Relaxed structures from a DFT study of gaseous Bi(OMe); name: methoxobismuth

They can include metastable forms and fragments. An ion may have rearranged or come apart. Learned potentials proposed many of the starting structures.

The neutral form of Bi(OMe) (1 Bi, 1 C, 3 H and 1 O atoms, triplet), relaxed in ωB97X-D3(BJ):
6
pbc="F F F"
Bi 0.958 -1.392 1.826
C -0.19 0.328 -0.373
O -0.063 -1.003 0.081
H -0.77 0.318 -1.301
H -0.719 0.962 0.351
H 0.784 0.787 -0.584

The cation of Bi(OMe) (1 Bi, 1 C, 3 H and 1 O atoms, charge +1, doublet), relaxed in ωB97X-D3(BJ):
6
pbc="F F F"
Bi 1.216 -1.513 1.621
C -0.232 0.365 -0.372
O -0.232 -0.75 0.548
H -0.566 -0.013 -1.338
H -0.946 1.097 0.005
H 0.76 0.813 -0.462

The anion of Bi(OMe) (1 Bi, 1 C, 3 H and 1 O atoms, charge -1, doublet), relaxed in ωB97X-D3(BJ):
6
pbc="F F F"
Bi 1.003 -1.371 1.858
C -0.2 0.307 -0.376
O -0.082 -1.016 0.034
H -0.777 0.354 -1.317
H -0.721 0.94 0.364
H 0.778 0.785 -0.563
